Relaxed structures: amorphous SiO2/HfO2 with an oxide layer of 50% Gd and 50% Sr

Each slab has the added oxide between SiO2 below and HfO2 above. Learned potentials melted, quenched and relaxed it. DFT then relaxed only its middle, for up to 12 steps.

A slab (Gd4Hf24O106Si24Sr4), relaxed in r2SCAN:
162
Lattice="10.5 0 0 0 10.5 0 0 0 29" pbc="T T F"
O 8.038 7.598 5.186
O 9.515 9.741 5.208
O 1.297 8.131 5.271
O 1.598 0.231 5.436
O 1.614 5.299 5.388
O 8.597 4.931 5.571
O 2.584 2.646 5.685
O 6.602 9.758 5.665
Si 8.099 9.102 5.815
Si 0.568 9.525 5.769
O 4.185 0.449 6.146
Si 8.619 6.443 6.149
Si 1.216 6.733 6.112
O 0.085 3.268 6.183
Si 1.607 3.85 6.193
Si 2.69 1.112 6.268
Si 9.147 3.828 6.647
O 10.165 6.702 6.551
O 7.977 2.748 6.813
Si 5.559 10.349 6.804
O 2.138 6.81 7.447
O 8.351 9.051 7.427
O 0.426 9.484 7.395
O 7.773 6.522 7.522
O 6.371 1.012 7.551
O 2.039 4.202 7.711
O 2.243 1.185 7.838
O 9.152 0.88 8.013
Si 7.746 1.691 8.008
O 5.19 9.317 8.036
O 9.245 4.48 8.155
Si 9.56 9.828 8.183
Si 2.451 5.575 8.46
Si 8.066 5.465 8.703
O 4.051 5.562 8.705
O 6.657 4.666 8.782
Si 2.157 1.183 9.454
Si 5.211 4.703 9.519
Si 4.64 9.754 9.517
O 7.486 2.138 9.565
O 3.275 0.077 9.745
O 4.981 3.085 9.743
O 9.667 9.265 9.714
O 1.633 5.681 9.85
O 8.709 6.222 9.935
O 0.738 0.62 9.97
O 5.662 0.365 10.112
Si 6.02 1.946 10.348
O 4.25 8.383 10.307
O 2.349 2.486 10.415
Si 0.289 9.79 10.815
O 5.437 5.504 10.906
O 1.606 8.829 10.909
Si 1.597 5.745 11.462
Si 8.923 6.317 11.501
Si 3.075 8.373 11.456
O 6.258 2.094 11.913
O 0.009 6.068 11.907
Si 1.994 2.735 12.026
O 2.666 6.862 11.981
O 8.531 7.783 12.026
O 2.085 4.399 12.202
O 7.841 5.289 12.164
Sr 8.711 1.636 12.258
Si 6.208 5.624 12.321
O 10.251 10.065 12.293
O 0.541 2.287 12.511
O 6.776 9.815 12.537
O 3.711 9.177 12.707
O 6.104 7.169 12.832
O 3.106 2.101 13.044
Si 7.263 8.366 12.966
O 5.584 4.454 13.247
Gd 5.1 0.695 13.369
Sr 10.257 7.794 13.991
O 7.904 3.076 14.18
Sr 1.316 0.577 14.353
O 7.932 8.299 14.44
Si 6.5 3.846 14.501
Hf 3.6 8.255 14.633
O 1.784 8.481 14.629
Sr 3.264 4.113 14.953
O 4.038 6.34 15.044
O 3.667 10.405 15.046
O 6.231 10.48 15.14
O 6.966 5.264 15.221
O 5.474 2.847 15.303
Gd 9.059 4.366 15.698
O 0.05 6.035 15.704
O 0.101 2.77 15.912
O 10.286 9.758 15.852
Gd 8.056 9.739 16.069
O 4.502 8.388 16.532
Hf 4.902 10.339 16.623
Gd 5.605 6.428 16.695
O 4.002 1.549 17.204
O 7.374 3.938 17.348
O 4.584 4.476 17.294
O 7.226 8.068 17.274
O 1.959 4.466 17.43
O 1.924 7.995 17.442
O 6.683 0.919 17.513
Hf 0.777 6.242 17.529
Hf 5.616 2.808 17.627
O 1.416 0.932 17.658
Hf 0.544 9.542 17.675
Hf 0.575 2.84 17.8
O 9.917 4.743 18.001
O 10.005 7.656 18.267
O 9.167 10.035 18.286
O 4.165 9.884 18.711
O 9.394 2.385 18.817
O 4.346 6.475 18.83
Hf 3.045 1.11 18.997
Hf 8.278 4.272 19.048
Hf 3.323 4.644 18.978
Hf 8.159 8.032 18.987
Hf 3.211 8.1 19.009
Hf 7.95 0.929 19.083
O 4.325 2.827 19.257
O 7.45 6.152 19.404
O 6.924 2.727 19.525
O 1.792 2.783 19.508
O 1.844 6.201 19.466
O 1.717 9.68 19.523
O 7.058 9.663 19.619
O 2.996 0.967 21.151
O 8.247 0.966 21.155
O 2.994 4.466 21.153
O 8.246 4.466 21.157
O 2.996 7.966 21.15
O 8.248 7.965 21.156
O 0.468 0.966 21.344
O 5.718 0.966 21.348
O 0.466 4.467 21.348
O 5.716 4.464 21.347
O 0.467 7.967 21.347
O 5.72 7.965 21.347
Hf 1.582 2.718 21.635
Hf 6.834 2.716 21.64
Hf 1.582 6.218 21.634
Hf 6.833 6.214 21.638
Hf 1.583 9.716 21.632
Hf 6.834 9.716 21.637
Hf 4.246 0.965 22.737
Hf 9.499 0.965 22.739
Hf 4.245 4.464 22.738
Hf 9.496 4.465 22.741
Hf 4.247 7.965 22.735
Hf 9.497 7.966 22.74
O 2.951 2.718 23.11
O 8.203 2.718 23.115
O 2.95 6.221 23.108
O 8.201 6.217 23.114
O 2.952 9.719 23.107
O 8.202 9.719 23.113
O 0.144 2.714 23.161
O 5.393 2.715 23.165
O 0.144 6.216 23.162
O 5.391 6.214 23.16
O 0.145 9.716 23.16
O 5.393 9.714 23.16

A slab (Gd4Hf24O106Si24Sr4), relaxed in r2SCAN:
162
Lattice="10.5 0 0 0 10.5 0 0 0 29" pbc="T T F"
O 3.55 8.438 5.103
O 6.117 7.909 5.164
O 8.722 7.001 5.335
O 0.806 8.001 5.297
O 2.307 5.9 5.544
Si 2.321 7.546 5.725
O 5.354 0.035 5.762
O 6.654 5.325 5.805
Si 4.986 8.916 5.789
Si 7.18 6.887 5.895
O 6.625 2.439 6.166
Si 10.06 7.42 6.201
O 7.717 10.283 6.63
Si 6.469 0.862 6.687
O 0.992 3.598 6.738
Si 6.401 3.985 6.747
Si 1.484 5.181 6.792
O 0.138 6.085 6.962
O 4.889 4.062 7.317
O 2.421 7.739 7.339
O 9.618 8.591 7.253
O 7.299 7.582 7.381
O 4.834 8.659 7.396
Si 8.091 9.01 7.618
O 7.447 4.266 7.947
O 2.571 5.163 8.018
Si 1.266 2.675 8.072
O 0.709 1.144 8.185
Si 3.432 8.661 8.19
O 2.777 10.134 8.182
O 6.251 1.048 8.311
O 2.889 2.609 8.264
Si 3.678 4.028 8.384
O 7.904 9.567 9.116
Si 1.565 0.151 9.183
O 0.783 3.547 9.342
Si 7.83 4.575 9.487
Si 6.766 0.105 9.555
O 3.712 8.099 9.716
O 8.562 5.97 9.82
O 0.644 9.478 9.832
O 8.806 3.348 9.909
O 3.991 4.235 9.919
O 5.569 9.757 10.241
O 6.492 4.487 10.442
O 2.22 0.934 10.454
O 7.154 1.268 10.585
Sr 4.471 2.031 10.641
Si 10.263 3.406 10.597
O 5.913 7.033 10.803
Si 4.937 8.34 10.793
O 0.069 2.024 11.365
Si 0.436 9.057 11.415
O 0.05 4.691 11.537
Sr 2.461 5.449 11.514
Si 5.988 5.568 11.562
Gd 9.324 6.469 11.72
O 0.861 7.524 11.657
O 9.247 8.892 11.682
Si 1.426 1.361 12.026
Si 7.322 1.615 12.155
O 2.773 2.481 12.21
O 4.454 8.551 12.318
O 1.059 10.248 12.321
O 7.9 3.068 12.414
O 4.735 5.243 12.478
O 7.301 5.56 12.66
O 8.381 0.588 12.775
O 5.841 1.503 12.785
Si 8.428 9.491 13.01
O 6.941 8.845 13.121
Si 7.585 4.161 13.584
O 1.207 1.895 13.7
Si 5.364 8.677 13.73
Si 2.503 2.91 13.836
O 2.396 4.523 13.971
O 9.405 9.314 14.189
O 8.957 4.327 14.337
O 4.895 10.053 14.447
O 6.32 3.672 14.475
O 5.265 7.317 14.597
Hf 5.508 1.413 14.792
O 3.746 2.485 14.787
Gd 4.567 5.163 14.899
Sr 9.689 1.654 15.08
O 7.247 0.744 15.477
O 9.059 7.079 15.566
Gd 10.37 5.364 15.651
O 1.265 7.305 15.697
Hf 10.215 8.661 15.916
O 0.554 10.466 15.95
O 0.753 3.345 16.278
Sr 7.067 7.229 16.846
O 5.788 5.098 16.853
O 5.722 2.04 17.147
O 3.213 5.402 17.244
O 8.589 4.991 17.302
O 5.924 9.265 17.301
O 8.672 9.353 17.26
Gd 1.981 0.143 17.504
Hf 7.08 0.326 17.516
O 8.397 2.086 17.469
Hf 2.158 7.216 17.529
O 3.324 8.849 17.458
O 2.976 2.126 17.592
Hf 6.991 3.698 17.677
Hf 1.873 3.824 17.799
O 0.701 5.728 17.893
O 0.636 8.488 17.972
O 0.29 0.436 18.902
Hf 4.704 9.066 18.916
Hf 4.455 1.987 18.98
Hf 9.576 5.332 18.993
Hf 4.516 5.511 18.972
O 5.569 7.178 18.961
Hf 9.61 9.155 19.036
O 5.722 0.407 19.134
Hf 9.584 1.977 19.073
O 0.33 3.529 19.073
O 5.647 3.771 19.15
O 8.779 7.229 19.341
O 2.994 7.029 19.437
O 3.25 0.212 19.473
O 8.305 0.241 19.454
O 8.271 3.735 19.492
O 3.132 3.823 19.496
O 4.304 1.98 21.108
O 9.553 1.977 21.107
O 4.305 5.469 21.107
O 9.553 5.474 21.106
O 4.307 8.97 21.102
O 9.559 8.972 21.106
O 1.774 1.973 21.298
O 7.024 1.974 21.301
O 1.775 5.471 21.298
O 7.026 5.472 21.303
O 1.779 8.973 21.305
O 7.03 8.971 21.295
Hf 2.891 0.224 21.587
Hf 8.143 0.224 21.583
Hf 2.894 3.723 21.589
Hf 8.143 3.723 21.589
Hf 2.894 7.221 21.585
Hf 8.146 7.222 21.589
Hf 0.305 1.973 22.692
Hf 5.556 1.972 22.694
Hf 0.307 5.472 22.692
Hf 5.556 5.471 22.695
Hf 0.306 8.971 22.694
Hf 5.559 8.97 22.687
O 1.45 0.224 23.116
O 4.26 0.225 23.058
O 6.701 0.22 23.108
O 9.507 0.226 23.06
O 1.454 3.72 23.115
O 4.261 3.73 23.068
O 6.705 3.719 23.119
O 9.511 3.73 23.065
O 1.456 7.22 23.115
O 4.263 7.223 23.057
O 6.706 7.224 23.115
O 9.513 7.224 23.064

A slab (Gd4Hf24O106Si24Sr4), relaxed in r2SCAN:
162
Lattice="10.5 0 0 0 10.5 0 0 0 29" pbc="T T F"
O 10.174 3.996 5.21
O 0.719 6.55 5.278
O 10.313 9.225 5.371
O 7.575 3.194 5.512
O 9.475 1.37 5.601
O 2.319 4.42 5.588
O 6.128 1.006 5.688
Si 0.816 5 5.842
Si 9.132 2.937 5.918
O 4.923 3.544 5.863
Si 0.765 8.012 5.981
O 2.261 8.677 6.042
O 4.152 6.164 6.131
Si 6.217 2.586 6.189
Si 10.264 0.127 6.255
O 5.412 8.695 6.264
O 3.888 0.28 6.441
Si 3.755 4.588 6.361
O 1.303 0.606 6.471
Si 5.433 10.312 6.582
Si 2.505 10.096 6.844
Si 4.936 7.294 7.007
O 0.504 5.069 7.44
O 9.269 3.171 7.522
O 6.242 6.45 7.454
O 0.287 7.834 7.526
O 9.679 10.195 7.718
O 6.409 2.52 7.814
O 3.454 4.271 7.925
O 8.171 8.088 7.875
O 6.099 10.469 8.065
Si 9.75 4.507 8.307
O 4.032 7.667 8.311
Si 9.619 8.668 8.275
O 8.523 5.543 8.434
Si 7.463 6.754 8.447
O 2.544 9.824 8.436
Si 6.594 1.3 8.875
O 8.096 1.087 9.469
Si 3.052 4.358 9.462
O 2.525 5.865 9.671
Si 3.317 7.285 9.748
O 10.142 4.367 9.832
O 1.951 3.205 9.867
O 9.8 8.598 9.854
O 7.052 6.812 10.001
O 5.68 1.569 10.198
Sr 3.224 0.249 10.442
O 4.23 4.051 10.533
O 2.263 8.295 10.472
O 10.305 1.962 10.69
Si 0.541 3.382 10.665
Si 8.869 1.269 10.883
O 4.459 7.149 10.923
Si 9.452 8.896 11.38
Si 7.669 6.734 11.509
O 9.331 10.457 11.676
Si 6.161 1.612 11.814
O 8.001 8.347 11.816
O 7.786 1.939 11.888
O 8.957 5.913 11.862
Si 4.266 3.796 12.143
Si 1.835 8.321 12.086
O 0.694 3.961 12.16
O 0.16 8.313 12.255
O 5.596 0.275 12.417
Si 4.786 6.689 12.447
O 5.586 2.974 12.475
O 6.407 6.505 12.499
O 2.351 9.765 12.536
O 2.993 2.937 12.684
O 2.136 6.933 12.803
O 4.228 5.217 12.893
Si 1.622 3.451 13.431
Gd 10.472 6.198 13.535
O 4.473 7.654 13.691
Sr 6.366 9 13.781
O 1.73 4.798 14.322
O 1.012 2.313 14.352
O 8.854 7.383 14.534
Sr 2.104 0.086 14.785
O 9.551 4.704 15.024
Sr 8.857 2.356 15.144
Gd 3.182 6.321 15.082
O 1.3 7.596 15.372
O 6.971 0.23 15.519
O 6.788 4.301 15.514
O 10.343 0.238 15.687
Hf 8.107 5.858 15.775
Gd 8.738 9.226 15.818
O 3.79 4.223 15.929
O 6.853 7.589 16.024
Gd 1.486 3.736 16.489
O 2.289 1.712 17.024
Hf 5.447 4.152 16.966
O 1.992 5.825 17.165
O 9.571 6.455 17.181
O 2.066 9.409 17.218
Hf 6.051 0.559 17.286
O 4.85 2.193 17.271
O 4.645 6.148 17.334
Hf 0.959 7.577 17.325
O 4.825 9.312 17.345
O 10.182 2.322 17.379
Hf 0.754 0.483 17.607
O 10.058 9.126 17.567
O 7.197 5.413 17.758
Hf 5.997 7.646 17.825
O 7.386 2.032 17.863
O 7.401 9.66 17.857
O 2.257 3.854 18.704
Hf 3.385 2.174 18.792
Hf 3.266 5.695 18.83
Hf 8.952 2.346 18.904
Hf 8.723 5.925 18.942
O 2.271 7.547 18.946
Hf 3.376 9.327 18.883
Hf 8.793 9.084 19.088
O 2.146 0.524 19.238
O 4.706 4.086 19.217
O 7.485 7.534 19.226
O 4.787 0.534 19.335
O 9.792 0.53 19.337
O 9.637 4.158 19.384
O 10.044 7.475 19.466
O 4.717 7.652 19.453
O 3.531 2.322 21.04
O 8.782 2.324 21.044
O 3.522 5.808 21.043
O 8.772 5.808 21.044
O 3.529 9.312 21.041
O 8.781 9.312 21.043
O 0.805 2.314 21.234
O 6.056 2.317 21.237
O 0.799 5.81 21.239
O 6.048 5.816 21.244
O 0.805 9.309 21.231
O 6.051 9.313 21.238
Hf 4.941 0.567 21.526
Hf 10.192 0.561 21.524
Hf 4.935 4.065 21.529
Hf 10.182 4.061 21.53
Hf 4.935 7.563 21.53
Hf 10.187 7.559 21.527
Hf 2.273 2.313 22.622
Hf 7.524 2.316 22.627
Hf 2.268 5.809 22.626
Hf 7.519 5.814 22.63
Hf 2.272 9.309 22.622
Hf 7.522 9.313 22.624
O 1.124 0.559 23.049
O 3.563 0.565 22.991
O 8.815 0.566 22.991
O 3.559 4.062 23
O 8.809 4.065 23.005
O 3.56 7.561 22.997
O 8.812 7.561 22.995
O 6.375 0.565 23.052
O 1.117 4.06 23.056
O 6.368 4.065 23.058
O 1.12 7.562 23.055
O 6.37 7.568 23.06

A slab (Gd4Hf24O106Si24Sr4), relaxed in r2SCAN:
162
Lattice="10.5 0 0 0 10.5 0 0 0 29" pbc="T T F"
O 3.506 0.895 5.116
O 6.03 0.002 5.243
O 8.492 1.073 5.344
O 0.724 1.404 5.266
O 3.828 8.836 5.555
Si 4.524 10.298 5.779
Si 2.151 1.126 5.999
Si 9.848 1.529 6.123
O 1.508 7.546 6.116
Si 7.138 0.727 6.189
O 4.62 3.964 6.228
O 7.426 4.479 6.172
O 1.972 4.996 6.325
O 9.909 5.659 6.406
O 9.697 3.078 6.53
Si 2.565 8.672 6.599
O 1.912 10.171 6.72
O 6.497 2.115 6.759
Si 6.124 3.7 6.831
Si 0.924 6.165 6.79
O 2.488 2.455 6.894
Si 3.104 3.962 6.895
Si 8.919 4.444 6.878
O 4.598 0.019 7.417
O 9.974 0.565 7.436
O 7.571 10.186 7.372
O 3.237 8.404 8.073
Si 8.942 10.105 8.254
O 6.092 4.233 8.374
O 3.309 4.565 8.36
O 0.801 6.593 8.359
O 8.658 4.427 8.496
O 9.435 8.549 8.489
Si 4.135 9.627 8.702
Si 0.043 7.675 9.277
Si 7.308 4.477 9.477
O 5.327 8.849 9.517
O 3.369 0.109 9.682
O 9.009 0.268 9.739
Si 3.017 4.368 9.946
O 1.22 8.504 10.012
O 6.521 0.878 10.104
O 3.019 2.81 10.23
O 7.507 5.863 10.327
Sr 1.244 0.996 10.514
O 9.717 7.149 10.523
O 4.241 5.226 10.591
O 7.037 3.46 10.749
O 1.61 4.872 10.655
Si 7.77 0.264 10.825
Gd 4.629 1.538 10.935
Si 5.804 8.76 11.056
O 7.409 9.136 11.15
Si 8.758 6.186 11.361
O 9.638 4.838 11.577
O 5.481 7.322 11.683
Si 1.248 8.546 11.653
Si 0.645 4.308 11.86
Si 4.779 5.91 11.943
O 2.816 8.73 11.961
O 0.244 9.707 12.041
O 5.062 9.877 12.007
O 0.476 2.726 12.056
O 8.348 0.734 12.261
Si 6.668 3.516 12.387
O 3.06 0.854 12.482
O 0.974 7.235 12.588
O 5.711 2.288 12.744
O 5.821 4.898 12.652
O 8.453 6.853 12.786
Si 3.577 9.88 12.777
O 3.508 6.044 12.95
Gd 8.86 9.103 13.235
O 1.196 4.877 13.332
O 7.917 3.56 13.407
Si 1.978 6.316 13.477
Gd 9.526 2.041 13.648
O 6.807 9.303 14.102
O 3.744 9.511 14.332
O 9.948 0.056 14.511
Sr 5.504 0.886 14.757
Sr 8.182 5.517 14.835
O 6.105 6.612 14.786
O 2.27 6.833 14.973
Si 6.526 8.117 15.161
Sr 4.275 5.163 15.426
O 8.109 7.922 15.774
O 9.253 2.127 15.986
O 5.061 2.893 15.986
Hf 3.121 8.471 16.008
O 1.533 9.508 16.081
Hf 0.317 0.552 16.196
O 1.563 2.135 16.151
O 5.352 8.631 16.171
O 3.786 6.984 17.425
O 9.8 9.89 17.563
O 3.358 4.359 17.672
O 6.768 4.409 17.68
Hf 8.547 8.273 17.726
O 3.622 9.568 17.756
Hf 1.835 2.977 17.908
Gd 8.548 2.959 17.901
Hf 5.113 3.096 17.897
O 0.08 4.02 17.889
O 6.915 9.576 17.911
O 9.634 6.757 18.239
O 6.967 7.091 18.23
Hf 5.237 8.261 18.264
O 6.506 1.78 18.38
O 1.189 1.15 18.579
O 3.611 1.924 18.662
Hf 3.173 0.117 19.327
Hf 3.324 5.71 19.276
Hf 7.096 0.261 19.443
O 8.854 1.35 19.415
Hf 0.066 5.427 19.359
Hf 6.732 5.494 19.396
O 1.644 6.627 19.367
Hf 10.337 10.461 19.434
O 5.006 6.809 19.705
O 1.747 4.088 19.848
O 5.142 4.221 19.788
O 8.571 4.506 19.811
O 5.114 9.725 19.839
O 8.641 9.26 19.853
O 1.593 9.509 19.927
O 3.377 0.145 21.508
O 6.88 0.146 21.51
O 10.381 0.147 21.504
O 3.368 5.397 21.5
O 6.872 5.396 21.496
O 10.383 5.396 21.5
O 3.379 2.869 21.701
O 6.884 2.871 21.698
O 10.382 2.87 21.703
O 3.375 8.12 21.702
O 6.877 8.12 21.693
O 10.376 8.121 21.696
Hf 1.63 3.987 21.989
Hf 5.13 3.986 21.982
Hf 8.633 3.985 21.985
Hf 1.626 9.238 21.989
Hf 5.127 9.238 21.992
Hf 8.628 9.238 21.988
Hf 3.381 1.4 23.092
Hf 6.882 1.403 23.092
Hf 10.382 1.399 23.092
Hf 3.373 6.648 23.086
Hf 6.875 6.65 23.081
Hf 10.376 6.652 23.085
O 1.629 0.107 23.464
O 5.13 0.107 23.465
O 8.635 0.107 23.462
O 1.632 2.549 23.519
O 5.133 2.55 23.512
O 8.631 2.55 23.519
O 1.627 5.358 23.462
O 5.123 5.357 23.451
O 8.626 5.359 23.452
O 1.622 7.8 23.515
O 5.128 7.797 23.514
O 8.623 7.8 23.513

A slab (Gd4Hf24O106Si24Sr4), relaxed in r2SCAN:
162
Lattice="10.5 0 0 0 10.5 0 0 0 29" pbc="T T F"
O 4.682 3.587 5.14
O 3.889 1.062 5.224
O 5.248 6.187 5.217
O 7.399 4.626 5.252
O 4.439 8.883 5.314
O 2.062 2.992 5.576
Si 5.783 4.693 5.635
O 0.279 1.008 5.656
O 9.86 3.636 5.828
Si 3.622 2.554 5.863
O 8.658 9.953 5.912
O 9.553 6.292 5.986
Si 5.192 7.603 6.012
Si 4.602 10.347 6.021
Si 0.587 2.57 6.148
O 6.201 0.14 6.189
Si 8.778 4.847 6.152
O 6.732 8.081 6.289
O 0.325 8.695 6.423
Si 10.162 10.208 6.454
Si 7.301 9.563 6.691
Si 10.303 7.266 7.077
O 5.727 4.439 7.227
O 4.367 7.405 7.382
O 3.867 2.398 7.482
O 4.069 10.345 7.566
O 8.222 4.952 7.699
O 1.017 6.368 7.693
O 0.714 2.523 7.764
O 10.142 0.188 8.008
O 9.318 7.638 8.321
O 7.586 9.566 8.294
Si 6.739 4.906 8.385
Si 4.22 1.172 8.508
Si 10.347 1.604 8.775
Si 4.479 6.776 8.855
O 8.91 2.304 8.965
O 5.929 6.091 9.066
O 3.158 5.927 9.206
Si 1.613 6.481 9.189
Si 8.556 8.669 9.305
O 5.546 1.29 9.384
O 6.881 3.817 9.59
O 1.557 8.07 9.553
O 3.036 1.106 9.658
O 4.684 8.049 9.855
O 0.512 1.506 10.212
Si 8.041 2.859 10.206
O 0.775 5.667 10.301
O 7.455 7.998 10.254
O 9.752 9.18 10.325
Si 1.935 1.024 10.834
Si 5.963 8.316 10.829
Si 0.756 8.724 10.818
Si 5.943 0.986 10.969
O 7.46 1.581 11.018
O 8.938 3.697 11.248
O 5.907 9.888 11.194
O 1.58 10.017 11.356
Si 0.89 5.975 11.932
O 5.801 7.224 12.003
O 0.841 7.625 12.01
O 5.072 1.774 12.065
O 2.157 1.94 12.131
Gd 3.62 3.543 12.391
O 2.17 5.213 12.496
Si 8.884 4.41 12.712
O 10.03 5.565 12.713
O 7.443 5.187 12.864
Si 6.701 6.626 13.221
Sr 10.43 1.197 13.555
O 7.867 7.699 13.585
O 9.231 3.355 13.864
O 8.96 10.059 13.977
O 6.207 9.782 14.073
O 4.04 3.194 14.397
O 5.676 6.337 14.408
Si 7.692 9.207 14.4
Gd 5.305 1.214 14.579
O 6.759 2.542 15.43
Sr 9.226 6.851 15.618
Gd 5.609 4.497 15.661
O 7.636 8.708 15.945
O 0.232 1.592 16.017
Sr 2.08 3.534 15.984
Sr 5.19 8.278 15.972
Gd 8.791 3.165 16.14
O 4.149 0.199 16.155
O 0.171 4.976 16.403
O 7.612 5.172 16.367
O 3.729 5.404 16.461
Hf 0.366 0.637 17.77
O 2.287 1.777 17.832
O 8.829 1.592 17.87
O 5.695 6.703 18.04
O 1.991 9.722 18.021
Hf 3.889 0.39 18.135
O 5.725 1.442 18.096
O 5.636 4.167 18.088
O 9.101 6.702 18.096
O 5.669 9.436 18.119
O 9.281 9.645 18.147
O 9.029 4.123 18.27
O 2.11 4.466 18.324
Hf 0.205 5.336 18.355
Hf 4.002 5.444 18.388
Hf 7.384 5.539 18.442
Hf 7.37 0.228 18.458
O 0.72 7.09 19.23
O 3.65 7.148 19.384
O 0.366 1.735 19.48
Hf 9.228 8.205 19.55
Hf 5.636 2.793 19.644
Hf 2.159 2.882 19.617
Hf 5.618 8.11 19.597
Hf 2.09 8.504 19.648
Hf 9.071 2.747 19.704
O 3.859 1.753 19.771
O 7.395 7.039 19.844
O 7.38 1.623 19.966
O 3.893 9.572 20.03
O 0.301 4.19 20.118
O 3.938 4.232 20.101
O 7.32 4.208 20.095
O 7.416 9.483 20.052
O 0.346 9.431 20.195
O 2.12 3.051 21.746
O 5.618 3.05 21.745
O 9.114 3.052 21.748
O 2.129 8.301 21.742
O 5.63 8.3 21.747
O 9.125 8.303 21.743
O 2.122 0.33 21.936
O 5.623 0.329 21.943
O 9.122 0.333 21.939
O 2.123 5.579 21.94
O 5.625 5.58 21.942
O 9.124 5.58 21.941
Hf 0.372 4.466 22.228
Hf 3.873 4.466 22.227
Hf 7.372 4.465 22.23
Hf 0.372 9.717 22.221
Hf 3.872 9.716 22.226
Hf 7.373 9.716 22.229
Hf 2.12 1.801 23.329
Hf 5.619 1.804 23.331
Hf 9.119 1.802 23.332
Hf 2.126 7.054 23.328
Hf 5.627 7.053 23.332
Hf 9.126 7.053 23.329
O 0.365 3.098 23.702
O 3.868 3.101 23.703
O 7.363 3.098 23.706
O 0.375 8.349 23.695
O 7.378 8.349 23.705
O 3.877 8.352 23.703
O 0.372 0.655 23.753
O 3.867 0.658 23.751
O 7.371 0.655 23.757
O 0.376 5.907 23.756
O 3.875 5.91 23.751
O 7.377 5.906 23.757

A slab (Gd4Hf24O106Si24Sr4), relaxed in r2SCAN:
162
Lattice="10.5 0 0 0 10.5 0 0 0 29" pbc="T T F"
O 6.337 0.711 5.223
O 6.951 3.549 5.153
O 4.456 2.57 5.524
O 8.089 6.135 5.479
O 9.718 8.455 5.536
Si 6.037 2.273 5.665
O 7.079 8.586 5.705
O 1.895 8.942 5.687
O 0.237 0.528 5.83
Si 7.242 4.876 6.126
Si 8.378 7.651 6.071
Si 0.393 9.435 6.129
Si 6.135 9.835 6.145
O 2.039 2.406 6.16
O 3.613 6.975 6.215
O 4.548 9.423 6.195
O 5.799 5.492 6.519
Si 3.227 8.515 6.542
Si 0.662 1.818 6.736
O 9.952 2.892 6.651
Si 3.451 2.865 6.779
O 3.433 4.455 7.062
Si 4.321 5.8 7.085
O 6.229 2.314 7.262
O 8.01 4.345 7.47
O 6.647 10.227 7.642
O 8.595 7.397 7.658
O 0.296 9.447 7.742
Si 8.977 3.139 7.934
O 2.76 8.645 8.116
O 3.767 2.085 8.197
Si 6.831 1.205 8.263
O 0.946 1.65 8.347
O 8.358 1.677 8.365
O 4.397 6.359 8.582
Si 1.286 8.733 8.804
O 0.512 7.299 8.98
Si 9.343 7.617 9.117
O 9.826 3.543 9.244
O 5.955 1.447 9.601
Si 4.528 2.285 9.617
Si 0.458 2.43 9.683
O 4.805 3.868 9.83
O 9.249 9.097 9.892
Si 4.637 5.492 10.001
O 8.496 6.684 10.127
O 1.288 9.625 10.145
O 10.187 1.183 10.49
O 1.631 3.052 10.502
Si 10.294 10.074 10.734
O 3.278 5.734 10.836
O 6.018 5.964 10.787
O 3.856 1.451 10.882
Si 7.542 6.256 11.36
O 4.725 9.272 11.461
O 0.526 5.617 11.661
Si 4.407 0.362 11.943
Si 2.109 6.032 11.921
O 8.34 4.953 12.028
O 2.21 7.723 11.975
Sr 1.516 1.637 12.332
O 10.285 9.932 12.321
Si 3.464 8.636 12.441
Si 9.933 4.711 12.522
O 7.498 7.276 12.658
O 3.068 10.229 12.786
O 5.619 0.84 12.89
O 10.167 3.181 12.871
O 2.479 5.447 13.349
Gd 6.445 9.194 13.508
O 4.26 7.901 13.628
O 3.384 2.577 13.779
Sr 9.791 8.254 13.87
O 9.882 5.507 13.988
O 5.441 4.573 14.473
O 8.151 9.923 14.499
Sr 9.366 1.583 14.627
Gd 5.412 2.375 14.768
Gd 7.423 5.396 14.755
O 1.351 1.369 14.947
Gd 3.836 6.028 14.862
Si 2.429 2.554 15.064
O 5.237 10.056 15.368
O 7.554 3.264 15.496
O 6.158 7.465 15.458
O 1.745 3.954 15.628
Hf 0.324 5.484 15.78
O 1.779 6.815 15.785
O 8.983 6.759 15.976
Si 5.426 8.716 16.203
O 3.597 2.391 16.293
Sr 2.62 0.026 16.785
O 9.529 4.5 16.971
O 4.072 8.316 17.021
O 3.869 5.403 17.331
O 9.101 1.646 17.351
O 6.858 5.331 17.389
O 6.493 1.733 17.506
O 6.454 8.966 17.51
O 1.402 1.982 17.646
Hf 7.899 3.412 17.57
Hf 7.922 7.242 17.58
O 1.316 8.707 17.575
O 9.003 8.983 17.586
O 1.286 5.348 17.737
Hf 2.499 3.636 17.753
Hf 2.454 7.073 17.836
Hf 7.911 0.119 17.976
O 4.175 0.074 18.764
Hf 5.311 5.33 18.87
O 9.279 6.847 18.949
Hf 0.027 1.759 19.049
O 4.092 3.411 18.956
Hf 5.244 1.749 19.083
Hf 10.345 5.136 19.127
Hf 5.079 8.781 19.139
Hf 0.032 8.889 19.058
O 9.232 3.464 19.226
O 3.994 7.094 19.272
O 9.252 0.135 19.413
O 6.563 3.615 19.389
O 6.524 7.1 19.363
O 1.227 0.046 19.544
O 1.325 3.603 19.543
O 6.59 0.056 19.559
O 1.273 7.114 19.554
O 0.155 1.822 21.15
O 5.404 1.823 21.157
O 0.155 5.323 21.151
O 5.405 5.322 21.157
O 0.156 8.822 21.152
O 5.406 8.822 21.157
O 2.684 8.818 21.349
O 2.683 1.817 21.352
O 7.931 1.818 21.352
O 2.683 5.318 21.351
O 7.931 5.318 21.352
O 7.933 8.817 21.353
Hf 1.571 0.067 21.636
Hf 6.82 0.067 21.641
Hf 1.57 3.568 21.635
Hf 6.819 3.568 21.641
Hf 1.57 7.067 21.635
Hf 6.819 7.068 21.641
Hf 4.155 1.816 22.742
Hf 9.408 1.817 22.736
Hf 4.155 5.317 22.741
Hf 9.407 5.317 22.737
Hf 4.155 8.816 22.74
Hf 9.408 8.816 22.739
O 0.202 0.071 23.109
O 5.451 0.069 23.113
O 0.202 3.569 23.107
O 5.451 3.569 23.115
O 0.203 7.07 23.109
O 5.451 7.07 23.115
O 3.01 0.067 23.163
O 8.262 0.067 23.164
O 3.01 3.568 23.163
O 8.262 3.568 23.163
O 3.01 7.067 23.162
O 8.262 7.067 23.166
